Relaxed structures: V3Ir4Al8

One point defect at a time was put into V3Ir4Al8: V vacancy; Ir vacancy (14-fold site); Al interstitial. The perfect cell has 30 atoms. Its lattice was held, and the atoms relaxed.

V3Ir4Al8 (Pm-3m), spin-polarized, relaxed in r2SCAN (VASP):
{"group": "Pm-3m", "cell": {"a": 6.011}, "sites": [["Al", "8g", 0.2429, 0.2429, 0.2429], ["Ir", "1b", 0.5, 0.5, 0.5], ["Ir", "3d", 0, 0, 0.5], ["V", "3c", 0, 0.5, 0.5]]}

V3Ir4Al8 (Pm-3m), spin-polarized, relaxed in PBEsol (GPAW):
{"group": "Pm-3m", "cell": {"a": 5.995}, "sites": [["Al", "8g", 0.2421, 0.2421, 0.2421], ["Ir", "1b", 0.5, 0.5, 0.5], ["Ir", "3d", 0, 0, 0.5], ["V", "3c", 0, 0.5, 0.5]]}

A neutral V vacancy in V3Ir4Al8 (Pm-3m), 30-atom cell, spin-polarized, relaxed in r2SCAN (VASP):
{"group": "I4/mmm", "cell": {"a": 8.501, "c": 12.022}, "sites": [["Al", "16n", 0, 0.2443, 0.1187], ["Al", "16n", 0, 0.2643, 0.3789], ["Ir", "4d", 0, 0.5, 0.25], ["Ir", "4e", 0, 0, 0.2584], ["Ir", "8h", 0.2486, 0.2486, 0.5], ["V", "2b", 0, 0, 0.5], ["V", "8f", 0.25, 0.25, 0.25]]}

A neutral V vacancy in V3Ir4Al8 (Pm-3m), 30-atom cell, spin-polarized, relaxed in PBEsol (GPAW):
{"group": "I4/mmm", "cell": {"a": 8.479, "c": 11.991}, "sites": [["Al", "16n", 0, 0.2431, 0.1186], ["Al", "16n", 0, 0.2665, 0.3801], ["Ir", "4d", 0, 0.5, 0.25], ["Ir", "4e", 0, 0, 0.2639], ["Ir", "8h", 0.2485, 0.2485, 0.5], ["V", "2b", 0, 0, 0.5], ["V", "8f", 0.25, 0.25, 0.25]]}

A neutral Ir vacancy (14-fold site) in V3Ir4Al8 (Pm-3m), 30-atom cell, spin-polarized, relaxed in r2SCAN (VASP) (doubtful: the run may have ended in a false, metastable or unconverged electronic or spin state):
{"group": "Fm-3m", "cell": {"a": 12.022}, "sites": [["Al", "32f", 0.1208, 0.1208, 0.3792], ["Al", "32f", 0.1535, 0.1535, 0.1535], ["Ir", "4b", 0, 0, 0.5], ["Ir", "24d", 0, 0.25, 0.25], ["V", "24e", 0, 0, 0.1777]]}

A neutral Ir vacancy (14-fold site) in V3Ir4Al8 (Pm-3m), 30-atom cell, spin-polarized, relaxed in PBEsol (GPAW):
{"group": "Fm-3m", "cell": {"a": 11.991}, "sites": [["Al", "32f", 0.1207, 0.1207, 0.3793], ["Al", "32f", 0.1538, 0.1538, 0.1538], ["Ir", "4b", 0, 0, 0.5], ["Ir", "24d", 0, 0.25, 0.25], ["V", "24e", 0, 0, 0.1797]]}

A neutral Al interstitial in V3Ir4Al8 (Pm-3m), 30-atom cell, spin-polarized, relaxed in r2SCAN (VASP):
{"group": "Fm-3m", "cell": {"a": 12.022}, "sites": [["Al", "4a", 0, 0, 0], ["Al", "32f", 0.1201, 0.1201, 0.3799], ["Al", "32f", 0.1284, 0.1284, 0.1284], ["Ir", "8c", 0.25, 0.25, 0.25], ["Ir", "24e", 0, 0, 0.2445], ["V", "24d", 0, 0.25, 0.25]]}

A neutral Al interstitial in V3Ir4Al8 (Pm-3m), 30-atom cell, spin-polarized, relaxed in PBEsol (GPAW):
{"group": "Fm-3m", "cell": {"a": 11.991}, "sites": [["Al", "4a", 0, 0, 0], ["Al", "32f", 0.1195, 0.1195, 0.3805], ["Al", "32f", 0.1282, 0.1282, 0.1282], ["Ir", "8c", 0.25, 0.25, 0.25], ["Ir", "24e", 0, 0, 0.2447], ["V", "24d", 0, 0.25, 0.25]]}
